Relaxed structures from a DFT study of one Ni atom on free-standing monolayer 1H-WSe2 with two neighbouring Se vacancies in the upper face

They can include metastable forms and reference structures, such as a clean host or a free molecule. Learned potentials proposed many of the starting structures, and made any amorphous part.

A slab (NiSe52W27, net moment 2 μB), relaxed in r2SCAN+rVV10:
80
Lattice="14.8463 8.5715 0 -14.8463 8.5715 0 0 0 17" pbc="T T F"
Se 0.857 15.669 6.644
Se -0.829 1.408 6.774
Se -2.451 15.706 6.847
Se -2.471 4.285 6.927
Se 0.849 4.287 6.914
Se -10.716 7.156 6.927
Se -12.357 9.963 6.894
Se 10.73 10.005 6.928
Se -0.791 12.844 6.924
Se 2.481 12.83 6.914
Se 4.142 4.25 7.021
Se -5.76 4.281 6.993
Se -7.414 7.149 7.005
Se -4.117 7.148 7.008
Se -0.813 7.147 6.986
Se 2.499 7.125 7.004
Se 5.797 7.119 7.029
Se 9.105 7.137 7.009
Se -9.071 10.005 7.02
Se -5.764 10.004 7.034
Se -2.462 10.003 7.004
Se 0.84 9.984 6.984
Se 4.146 9.978 7
Se 7.444 9.981 7.004
Se -7.405 12.848 7.034
Se 5.802 12.839 6.971
Se -4.097 12.857 7.002
W -0.678 16.619 8.362
W -2.406 2.332 8.536
W 0.769 2.309 8.497
W -12.528 7.997 8.484
W 0.855 13.941 8.486
W -4.095 5.219 8.645
W -0.807 5.198 8.606
W 2.47 5.199 8.65
W 10.829 8.119 8.606
W 9.113 10.94 8.648
W -0.79 10.968 8.642
W 2.48 10.959 8.635
W 4.111 13.814 8.585
W -2.389 13.866 8.595
W -7.418 5.233 8.655
W 5.783 5.214 8.696
W -9.095 8.091 8.653
W -5.766 8.087 8.684
W -2.456 8.094 8.667
W 0.842 8.084 8.656
W 4.139 8.081 8.68
W 7.458 8.088 8.68
W -10.774 10.894 8.661
W -7.423 10.945 8.698
W 5.791 10.949 8.659
W -4.091 10.964 8.681
W -5.731 13.811 8.679
Ni -0.756 1.19 10.086
Se 0.788 4.157 10.248
Se -10.87 7.141 10.228
Se -12.61 9.819 10.233
Se -0.717 12.979 10.234
Se 2.425 12.956 10.23
Se -2.195 15.851 10.219
Se -2.41 4.195 10.261
Se 4.092 4.229 10.332
Se -5.751 4.275 10.312
Se -7.448 7.132 10.329
Se -4.098 7.117 10.33
Se -0.805 7.096 10.303
Se 2.475 7.106 10.326
Se 5.797 7.135 10.349
Se 9.177 7.168 10.309
Se -9.117 9.972 10.339
Se -5.75 10 10.349
Se -2.428 10.017 10.329
Se 0.845 10.008 10.313
Se 4.125 10.016 10.322
Se 7.46 10.005 10.327
Se 10.85 9.994 10.273
Se -4.023 12.91 10.31
Se 5.744 12.876 10.296
Se -7.392 12.857 10.356

A slab (NiSe52W27, net moment 2 μB), relaxed in r2SCAN+rVV10:
80
Lattice="14.8463 8.5715 0 -14.8463 8.5715 0 0 0 17" pbc="T T F"
Ni -12.298 8.113 6.25
Se 0.702 15.653 6.994
Se -0.873 1.426 7.054
Se 2.437 1.535 7.204
Se -10.615 7.089 7.235
Se 12.37 7.159 7.248
Se -2.5 4.282 7.321
Se 0.817 4.298 7.299
Se 10.728 10.022 7.331
Se -0.81 12.843 7.326
Se 2.458 12.83 7.295
Se -5.776 4.285 7.388
Se 4.134 4.277 7.408
Se 7.428 4.292 7.433
Se 2.482 7.133 7.4
Se 5.784 7.132 7.432
Se 9.085 7.147 7.405
Se -7.407 7.155 7.396
Se -4.129 7.154 7.405
Se -0.834 7.164 7.375
Se -9.085 10.02 7.39
Se -5.777 10.014 7.43
Se -2.481 10.011 7.405
Se 0.82 9.988 7.382
Se 4.133 9.979 7.401
Se 7.438 9.984 7.407
Se 5.801 12.821 7.364
Se -4.115 12.869 7.399
W 14.126 8.163 8.733
W 0.657 2.286 8.83
W -12.563 8.015 8.796
W -2.346 2.321 8.894
W 0.847 13.951 8.875
W -7.431 5.239 9.047
W -4.117 5.222 9.042
W -0.832 5.209 8.985
W 2.45 5.197 9.036
W -9.105 8.112 9.024
W 10.811 8.128 8.997
W -10.787 10.906 9.03
W -0.808 10.974 9.042
W 2.462 10.966 9.027
W 9.104 10.954 9.048
W 4.093 13.8 8.958
W -2.403 13.877 8.988
W 5.766 5.225 9.094
W 9.102 5.254 9.079
W -5.776 8.096 9.081
W -2.471 8.099 9.065
W 0.822 8.087 9.053
W 4.12 8.085 9.08
W 7.449 8.095 9.085
W 5.782 10.948 9.061
W -7.445 10.952 9.085
W -4.109 10.977 9.08
Se -12.677 9.81 10.538
Se 0.749 4.119 10.608
Se -2.413 4.177 10.636
Se -10.921 7.166 10.552
Se 12.657 7.308 10.574
Se 10.882 10.012 10.645
Se -0.731 12.993 10.629
Se 2.413 12.968 10.615
Se 4.066 4.225 10.718
Se -5.767 4.284 10.714
Se -7.473 7.145 10.714
Se -4.111 7.121 10.729
Se -0.822 7.092 10.698
Se 2.451 7.099 10.72
Se 9.172 7.181 10.712
Se -9.151 9.978 10.717
Se -5.773 10.011 10.744
Se -2.448 10.024 10.729
Se 0.83 10.014 10.709
Se 4.106 10.023 10.72
Se 7.455 10.012 10.731
Se -7.409 12.862 10.75
Se -4.035 12.925 10.708
Se 5.724 12.886 10.686
Se 5.78 7.141 10.75

A slab (NiSe52W27, net moment 2 μB), relaxed in r2SCAN+rVV10:
80
Lattice="14.8463 8.5715 0 -14.8463 8.5715 0 0 0 17" pbc="T T F"
Ni 13.948 8.054 6.209
Se -0.844 1.556 7.018
Se 0.924 15.635 7.018
Se 12.249 7.073 7.193
Se 2.474 1.428 7.305
Se 10.722 10.027 7.337
Se -0.802 12.844 7.338
Se -5.784 4.294 7.421
Se -2.503 4.294 7.354
Se 0.851 4.285 7.351
Se 2.484 7.134 7.444
Se 9.053 7.143 7.426
Se -10.71 7.166 7.351
Se -7.427 7.156 7.444
Se -4.136 7.157 7.442
Se -0.827 7.159 7.41
Se -2.482 10.005 7.438
Se 0.826 9.988 7.421
Se 4.13 9.984 7.443
Se 7.423 9.992 7.438
Se -4.134 12.841 7.426
Se 2.466 12.829 7.354
Se 5.785 12.848 7.41
Se 4.13 4.267 7.455
Se 7.416 4.282 7.472
Se 5.771 7.128 7.472
Se -9.086 10.015 7.455
Se -5.787 10.006 7.471
W 14.147 8.169 8.696
W -2.351 2.312 8.909
W 0.693 2.265 8.88
W -12.538 8.04 8.88
W 0.825 13.952 8.909
W -0.823 5.202 9.017
W 10.795 8.136 8.997
W 4.093 13.83 9.017
W -2.404 13.853 8.998
W 4.051 2.339 9.087
W -7.433 5.24 9.092
W -4.119 5.223 9.076
W 2.459 5.204 9.087
W 5.763 5.223 9.137
W 9.095 5.251 9.104
W -9.11 8.1 9.087
W -5.782 8.093 9.123
W -2.469 8.094 9.098
W 0.821 8.087 9.092
W 4.118 8.09 9.124
W 7.438 8.098 9.116
W -7.442 10.952 9.137
W -4.114 10.965 9.115
W -0.808 10.979 9.068
W 2.463 10.965 9.076
W 5.775 10.959 9.099
W 9.104 10.954 9.068
Se 12.67 7.316 10.526
Se 2.181 1.26 10.623
Se 0.754 4.119 10.647
Se -10.902 7.165 10.647
Se -2.411 4.167 10.657
Se -5.761 4.275 10.747
Se -0.822 7.085 10.732
Se 9.175 7.186 10.73
Se 0.821 10.017 10.747
Se 10.885 10.002 10.655
Se -4.037 12.925 10.73
Se 5.724 12.889 10.732
Se -0.743 12.998 10.656
Se 2.402 12.973 10.657
Se 4.071 4.233 10.773
Se 7.442 4.297 10.791
Se -7.466 7.139 10.766
Se -4.109 7.118 10.765
Se 2.45 7.109 10.767
Se 5.781 7.145 10.79
Se -9.145 9.981 10.772
Se -5.769 10.006 10.789
Se -2.443 10.022 10.759
Se 4.109 10.027 10.765
Se 7.457 10.017 10.759

A slab (NiSe52W27, net moment 2 μB), relaxed in r2SCAN+rVV10:
80
Lattice="14.8463 8.5715 0 -14.8463 8.5715 0 0 0 17" pbc="T T F"
Se 1.228 15.43 6.35
Se -0.903 1.444 6.921
Se -10.556 7.12 6.923
Se 2.561 12.712 6.946
Se 0.819 4.268 7.05
Se -2.511 4.378 6.98
Se -12.4 9.966 6.987
Se 5.859 12.788 7.023
Se -5.762 4.287 7.089
Se 4.113 4.252 7.144
Se 2.478 7.111 7.129
Se -7.371 7.161 7.085
Se -4.122 7.206 7.099
Se -0.824 7.161 7.102
Se 4.149 9.929 7.103
Se -9.073 10.027 7.111
Se -2.474 10.041 7.129
Se 0.817 9.981 7.087
Se 7.429 9.956 7.133
Se 10.631 9.971 7.066
Se -0.845 12.897 7.057
Se 7.435 4.299 7.188
Se 5.784 7.102 7.167
Se 9.106 7.141 7.182
Se -5.769 10.045 7.154
Se -4.109 12.906 7.169
Se 12.495 7.227 7.278
Ni -0.138 16.502 7.767
W -12.406 7.841 8.412
W 1.01 13.955 8.434
W 0.695 2.276 8.635
W -2.563 2.443 8.618
W 4.176 13.778 8.6
W -7.417 5.237 8.734
W -0.843 5.202 8.71
W -4.127 5.282 8.734
W -9.063 8.088 8.719
W -10.8 10.868 8.746
W 2.485 10.922 8.725
W -0.783 10.997 8.749
W 2.436 5.186 8.774
W 5.749 5.205 8.836
W -5.763 8.115 8.787
W -2.469 8.12 8.779
W 0.828 8.092 8.774
W 4.119 8.064 8.807
W 7.428 8.079 8.832
W -7.443 10.947 8.82
W 5.779 10.936 8.76
W -4.107 10.989 8.819
W 9.072 10.964 8.778
W -2.435 13.847 8.823
W 9.097 5.257 8.858
W 10.725 8.137 8.867
W 13.552 8.966 9.335
Se -10.839 7.091 10.249
Se -12.626 9.674 10.238
Se -0.607 13.047 10.297
Se 2.469 12.973 10.254
Se 0.741 4.117 10.364
Se 4.045 4.185 10.448
Se -5.772 4.323 10.416
Se -2.472 4.258 10.365
Se -7.449 7.137 10.414
Se -0.823 7.102 10.411
Se -4.111 7.157 10.443
Se -9.152 9.949 10.433
Se -2.417 10.043 10.446
Se 0.839 10.025 10.425
Se 4.112 10.012 10.433
Se 5.746 12.878 10.371
Se 2.443 7.096 10.45
Se 5.752 7.121 10.492
Se 9.075 7.166 10.522
Se -5.772 10.005 10.473
Se 7.42 10.022 10.458
Se 10.78 10.072 10.467
Se -7.434 12.841 10.499
Se -4.069 12.879 10.503
Se 12.406 7.181 10.65

A slab (NiSe52W27), relaxed in r2SCAN+rVV10:
80
Lattice="14.8463 8.5715 0 -14.8463 8.5715 0 0 0 17" pbc="T T F"
Se -0.956 1.482 6.578
Se 2.603 1.81 6.614
Se 0.723 15.449 6.564
Se 0.807 4.492 6.847
Se 12.239 7.065 6.779
Se -10.663 7.066 6.909
Se -2.526 4.317 6.957
Se 4.152 4.363 7.043
Se -0.853 7.213 7.046
Se -9.057 9.998 7.034
Se 10.699 10.022 6.968
Se -0.819 12.797 7.004
Se 2.484 12.768 6.997
Se 5.804 12.801 7.048
Se -5.789 4.285 7.05
Se 7.417 4.283 7.1
Se -7.418 7.136 7.068
Se 5.776 7.149 7.106
Se 9.038 7.128 7.058
Se -4.141 7.163 7.072
Se 2.485 7.194 7.074
Se -5.782 10.001 7.097
Se -2.494 10.008 7.087
Se 0.817 9.99 7.079
Se 4.135 9.977 7.094
Se 7.425 9.979 7.078
Se -4.144 12.833 7.065
Ni -13.832 8.988 7.263
W 13.904 8.032 8.236
W 0.706 2.534 8.317
W -2.352 2.332 8.5
W -12.422 7.75 8.463
W 4.088 2.381 8.612
W -0.848 5.239 8.622
W 10.788 8.101 8.618
W -2.426 13.86 8.634
W 0.861 13.891 8.553
W -7.432 5.222 8.725
W -4.129 5.226 8.698
W 2.428 5.243 8.672
W -9.137 8.072 8.677
W -2.491 8.105 8.746
W 0.812 8.097 8.74
W -7.448 10.937 8.749
W 2.467 10.938 8.738
W 9.1 10.949 8.704
W -0.824 10.958 8.735
W -5.76 13.816 8.743
W 4.115 13.772 8.657
W 5.766 5.243 8.761
W -5.785 8.092 8.751
W 4.126 8.093 8.772
W 7.44 8.093 8.758
W 5.787 10.934 8.751
W -4.127 10.96 8.759
Se -12.652 9.821 9.972
Se 12.616 7.289 10.216
Se -2.414 4.159 10.264
Se 0.743 4.152 10.25
Se 4.047 4.222 10.345
Se -10.851 7.106 10.331
Se -9.19 9.977 10.345
Se 10.909 10 10.264
Se 2.416 12.937 10.319
Se -0.742 12.994 10.301
Se -5.758 4.272 10.381
Se -7.486 7.144 10.375
Se -4.128 7.11 10.403
Se -0.841 7.088 10.37
Se 2.446 7.1 10.399
Se 5.784 7.136 10.436
Se 9.173 7.178 10.368
Se -5.793 9.999 10.42
Se -2.469 10.019 10.419
Se 0.813 10.003 10.413
Se 4.119 10.011 10.427
Se 7.475 10.003 10.408
Se -7.42 12.85 10.415
Se -4.047 12.92 10.372
Se 5.747 12.861 10.382

A slab (NiSe52W27, net moment 2 μB), relaxed in r2SCAN+rVV10:
80
Lattice="14.8463 8.5715 0 -14.8463 8.5715 0 0 0 17" pbc="T T F"
Se -1.011 1.501 6.573
Se 0.787 15.505 6.573
Se 2.685 1.584 6.683
Se 12.222 7.057 6.763
Se 0.826 4.449 6.854
Se -10.592 7.068 6.858
Se -2.525 4.328 6.969
Se 4.146 4.329 7.048
Se -0.845 7.207 7.039
Se -9.031 10 7.046
Se 10.694 10.028 6.98
Se -0.815 12.818 6.985
Se 2.486 12.79 6.973
Se 5.817 12.809 7.038
Se -5.78 4.288 7.056
Se 7.42 4.284 7.101
Se -7.389 7.14 7.067
Se 5.776 7.144 7.099
Se 9.036 7.133 7.058
Se -4.133 7.167 7.075
Se 2.489 7.179 7.068
Se -5.773 10.003 7.098
Se -2.487 10.013 7.076
Se 0.823 9.994 7.06
Se 4.139 9.982 7.077
Se 7.428 9.984 7.075
Se -4.15 12.832 7.059
Ni -13.987 9.053 7.355
W 13.857 8.004 8.248
W 0.662 2.544 8.372
W -12.324 7.858 8.385
W -2.364 2.353 8.52
W 0.859 13.916 8.526
W 4.102 2.369 8.637
W -0.838 5.24 8.625
W 10.785 8.104 8.622
W 4.119 13.797 8.627
W -2.434 13.861 8.624
W -7.422 5.231 8.724
W -4.125 5.236 8.709
W 2.432 5.228 8.675
W 9.088 5.248 8.741
W -9.108 8.068 8.675
W -2.479 8.112 8.74
W 0.819 8.101 8.726
W 5.786 10.941 8.74
W -0.814 10.972 8.714
W 2.472 10.953 8.713
W 9.096 10.953 8.71
W 5.763 5.239 8.757
W -5.771 8.097 8.757
W 4.127 8.098 8.759
W 7.435 8.096 8.754
W -7.431 10.943 8.756
W -4.118 10.963 8.754
Se 2.206 1.272 9.992
Se 12.592 7.272 10.236
Se -2.412 4.179 10.281
Se 0.743 4.173 10.284
Se -10.859 7.127 10.292
Se 10.899 10.006 10.274
Se -0.732 13.007 10.278
Se 2.416 12.963 10.286
Se 4.054 4.223 10.354
Se -5.759 4.278 10.387
Se 7.428 4.288 10.416
Se -7.47 7.143 10.383
Se -4.112 7.122 10.407
Se -0.829 7.1 10.364
Se 2.451 7.105 10.386
Se 5.779 7.14 10.427
Se 9.166 7.182 10.368
Se -9.164 9.973 10.355
Se -5.776 10.005 10.426
Se -2.45 10.03 10.407
Se 0.824 10.016 10.391
Se 4.114 10.022 10.409
Se 7.464 10.008 10.406
Se -4.045 12.919 10.369
Se 5.737 12.875 10.365

A slab (NiSe52W27, net moment 2 μB), relaxed in r2SCAN+rVV10:
80
Lattice="14.8463 8.5715 0 -14.8463 8.5715 0 0 0 17" pbc="T T F"
Se -0.95 1.485 6.577
Se 2.612 1.804 6.62
Se 0.734 15.456 6.565
Se 0.816 4.493 6.847
Se -2.602 15.639 6.777
Se -10.653 7.07 6.906
Se -5.781 4.288 7.049
Se -2.518 4.321 6.956
Se 4.159 4.363 7.044
Se -0.845 7.216 7.045
Se -9.048 10 7.035
Se 10.706 10.025 6.967
Se -0.81 12.802 7.003
Se 2.493 12.773 6.997
Se 5.812 12.805 7.047
Se 7.425 4.286 7.099
Se -7.409 7.139 7.068
Se 9.045 7.131 7.056
Se -4.133 7.166 7.071
Se 2.493 7.197 7.073
Se 5.783 7.151 7.105
Se -5.774 10.004 7.096
Se -2.485 10.012 7.085
Se 0.825 9.993 7.077
Se 4.143 9.98 7.093
Se 7.433 9.983 7.077
Se -4.137 12.836 7.064
Ni -13.836 8.994 7.276
W 13.906 8.033 8.237
W 0.713 2.539 8.321
W -2.345 2.336 8.5
W -12.409 7.758 8.462
W 4.097 2.383 8.614
W -0.84 5.243 8.621
W 10.795 8.104 8.617
W -2.419 13.863 8.633
W 0.87 13.896 8.552
W -7.424 5.226 8.724
W -4.121 5.23 8.698
W 2.435 5.246 8.672
W -9.128 8.075 8.677
W -5.777 8.095 8.75
W -2.483 8.109 8.745
W 0.82 8.101 8.739
W -7.44 10.94 8.748
W 2.475 10.941 8.736
W 5.795 10.938 8.749
W -0.815 10.962 8.733
W 9.108 10.952 8.703
W -5.752 13.819 8.742
W 4.124 13.777 8.656
W 5.773 5.246 8.76
W 4.134 8.097 8.771
W 7.447 8.096 8.757
W -4.119 10.964 8.757
Se -12.643 9.827 9.975
Se 12.62 7.29 10.216
Se -2.406 4.162 10.264
Se 0.75 4.158 10.253
Se 4.055 4.226 10.346
Se -10.842 7.11 10.33
Se -9.18 9.98 10.346
Se 10.916 10.003 10.263
Se 2.425 12.941 10.317
Se -0.733 12.997 10.3
Se -5.75 4.275 10.38
Se -7.477 7.147 10.374
Se -4.119 7.113 10.402
Se -0.833 7.092 10.369
Se 2.455 7.104 10.398
Se 5.792 7.139 10.435
Se 9.18 7.181 10.367
Se -5.784 10.002 10.42
Se -2.46 10.023 10.417
Se 0.822 10.007 10.412
Se 4.128 10.014 10.425
Se 7.483 10.007 10.407
Se -7.412 12.854 10.414
Se -4.039 12.922 10.371
Se 5.755 12.865 10.381

A slab (NiSe52W27, net moment 2 μB), relaxed in r2SCAN+rVV10:
80
Lattice="14.8463 8.5715 0 -14.8463 8.5715 0 0 0 17" pbc="T T F"
Se -0.849 1.471 6.644
Se 12.376 7.158 6.846
Se 0.806 15.712 6.774
Se 2.45 1.452 6.894
Se -2.494 4.296 6.914
Se 0.839 4.278 6.926
Se -10.708 7.155 6.912
Se 10.728 10.027 6.924
Se -0.818 12.853 6.927
Se 2.476 12.852 6.926
Se -5.78 4.298 6.984
Se 4.129 4.276 7.02
Se 7.424 4.297 7.034
Se 2.485 7.139 7.004
Se 5.782 7.14 7.034
Se -7.426 7.164 7.004
Se -4.133 7.164 7
Se -0.826 7.169 6.971
Se 9.086 7.157 7.002
Se -9.095 10.025 7.02
Se -5.783 10.023 7.029
Se -2.48 10.019 7.004
Se 0.827 10.006 6.993
Se 4.132 9.995 7.007
Se 7.432 10 7.004
Se -4.113 12.879 7.01
Se 5.784 12.856 6.986
W 14.053 8.237 8.361
W -2.346 2.333 8.486
W 0.662 2.289 8.482
W -12.461 8.074 8.496
W 0.816 13.884 8.534
W -4.116 5.23 8.635
W -0.827 5.216 8.585
W -9.109 8.102 8.649
W 10.814 8.131 8.595
W -0.816 10.985 8.647
W 2.473 10.979 8.645
W 9.104 10.966 8.642
W 4.098 13.837 8.605
W -2.4 13.882 8.607
W 4.048 2.357 8.66
W -7.424 5.25 8.656
W 2.459 5.213 8.652
W 5.767 5.233 8.698
W 9.095 5.265 8.679
W -5.778 8.106 8.68
W -2.469 8.104 8.659
W 0.823 8.094 8.654
W 4.121 8.097 8.684
W 7.45 8.109 8.681
W -7.439 10.964 8.696
W -4.113 10.977 8.68
W 5.781 10.96 8.666
Ni 0.652 15.883 10.085
Se 2.198 1.305 10.231
Se -2.414 4.186 10.23
Se 0.749 4.15 10.228
Se -10.852 7.167 10.247
Se 12.631 7.308 10.219
Se 10.882 10.024 10.234
Se -5.756 4.29 10.313
Se 4.077 4.252 10.338
Se -4.109 7.127 10.322
Se -0.823 7.1 10.296
Se 2.453 7.119 10.328
Se -7.455 7.153 10.326
Se 5.785 7.155 10.349
Se 9.169 7.195 10.31
Se -9.138 9.992 10.331
Se -5.769 10.016 10.349
Se -2.452 10.021 10.327
Se 0.827 10.017 10.311
Se 4.115 10.027 10.33
Se 7.461 10.023 10.329
Se -4.049 12.926 10.309
Se 5.743 12.889 10.302
Se -0.766 12.963 10.273
Se 2.427 12.95 10.26
Se 7.439 4.304 10.356

A slab (NiSe52W27, net moment 2 μB), relaxed in r2SCAN+rVV10:
80
Lattice="14.8463 8.5715 0 -14.8463 8.5715 0 0 0 17" pbc="T T F"
Ni -13.992 9.056 6.461
Se -1.057 1.493 6.653
Se 0.77 15.466 6.652
Se -12.185 10.101 6.926
Se -2.496 15.693 6.926
Se 0.842 4.303 7.01
Se -10.693 7.137 7.011
Se -2.521 4.306 7.071
Se -0.826 7.166 7.134
Se 10.693 10.029 7.091
Se -0.807 12.804 7.091
Se 2.476 12.793 7.072
Se 5.8 12.831 7.134
Se -5.785 4.29 7.155
Se 4.173 4.295 7.182
Se 2.498 7.131 7.171
Se 5.8 7.131 7.214
Se 9.087 7.142 7.173
Se -7.414 7.155 7.17
Se -4.134 7.161 7.177
Se -9.032 10.025 7.182
Se -5.763 10.016 7.214
Se -2.476 10 7.181
Se 0.831 9.975 7.155
Se 4.142 9.969 7.178
Se 7.43 9.985 7.181
Se -7.401 12.861 7.22
Se -4.11 12.857 7.173
W -0.742 16.704 8.353
W 0.662 2.288 8.496
W -12.53 7.987 8.497
W -2.357 2.331 8.627
W 0.847 13.924 8.628
W -0.821 5.197 8.72
W 10.84 8.122 8.734
W 4.098 13.82 8.721
W -2.385 13.884 8.734
W -7.431 5.239 8.821
W -4.125 5.226 8.806
W 2.459 5.187 8.792
W -9.117 8.095 8.792
W -2.465 8.089 8.836
W 0.83 8.076 8.821
W -10.743 10.931 8.811
W 2.471 10.944 8.807
W -0.799 10.954 8.817
W 5.78 10.951 8.836
W 9.095 10.96 8.817
W 5.787 5.23 8.88
W -5.776 8.097 8.859
W 4.132 8.079 8.86
W 7.462 8.099 8.862
W -7.416 10.955 8.88
W -4.093 10.971 8.862
W -5.727 13.827 8.856
Se -12.683 9.812 10.211
Se 0.747 4.075 10.329
Se -10.937 7.168 10.328
Se -2.12 15.909 10.291
Se -2.403 4.171 10.376
Se 10.898 10.007 10.387
Se -0.724 12.993 10.387
Se 2.418 12.962 10.377
Se 4.073 4.235 10.498
Se -5.764 4.285 10.487
Se -7.48 7.144 10.486
Se -4.108 7.114 10.501
Se -0.813 7.063 10.455
Se 2.455 7.08 10.487
Se 5.797 7.146 10.534
Se 9.209 7.194 10.474
Se -9.134 9.968 10.498
Se -5.751 10.005 10.533
Se -2.435 10.009 10.507
Se 0.836 9.995 10.488
Se 4.116 10.015 10.502
Se 7.459 10.017 10.507
Se -7.385 12.87 10.539
Se -4.004 12.937 10.474
Se 5.718 12.894 10.455
